Relaxed structures: Fd-3m Si(110) on F-43m SiC(110)

2 cells of Si(110) on 3 of SiC(110), with [001] along [1-1-2]; the film is strained by −1.9% and −1.9% in the plane and +1.3% along its normal. The learned potential PET-MAD placed the film on the substrate, for up to three pairs of terminations. DFT then relaxed up to 6 Å on each side of the interface, with the rest of the substrate held and the rest of the film rigid, and the same atoms of each slab alone.

The strained slab of Fd-3m Si(110) alone (H4Si48), relaxed in r2SCAN+rVV10:
52
Lattice="3.0762 4.3503 0 -6.1523 4.3503 0 0 0 35.84" pbc="T T F"
Si -1.219 3.254 6.496
Si -4.295 5.429 6.497
Si -0.345 1.228 7.233
Si -3.421 3.404 7.233
Si -0.611 4.111 8.647
Si -3.687 6.286 8.647
Si 1.716 4.139 8.728
Si -1.36 6.314 8.728
Si -1.343 3.076 10.639
Si -4.419 5.252 10.639
Si -0.594 0.872 10.68
Si -3.67 3.048 10.68
Si -0.601 4.123 12.612
Si 1.718 4.143 12.612
Si -3.678 6.298 12.612
Si -1.358 6.318 12.612
Si -0.601 0.86 14.556
Si -3.678 3.035 14.556
Si -1.358 3.056 14.556
Si -4.434 5.231 14.556
Si -0.601 4.123 16.501
Si 1.718 4.143 16.501
Si -3.678 6.298 16.501
Si -1.358 6.318 16.501
Si -0.601 0.86 18.445
Si -3.678 3.035 18.445
Si -1.358 3.056 18.445
Si -4.434 5.231 18.445
Si -0.601 4.123 20.389
Si 1.718 4.143 20.39
Si -3.678 6.298 20.389
Si -1.358 6.318 20.39
Si -0.601 0.86 22.334
Si -3.678 3.035 22.334
Si -1.358 3.056 22.334
Si -4.434 5.231 22.334
Si -0.601 4.126 24.27
Si 1.719 4.143 24.271
Si -3.677 6.302 24.27
Si -1.358 6.318 24.271
Si -0.601 0.862 26.209
Si -3.677 3.037 26.209
Si -1.354 3.06 26.209
Si -4.43 5.235 26.209
Si -0.598 4.132 28.143
Si 1.717 4.145 28.143
Si -3.675 6.307 28.143
Si -1.359 6.32 28.143
H -1.122 3.397 29.334
H 2.237 4.881 29.335
H -4.198 5.572 29.334
H -0.839 7.056 29.335
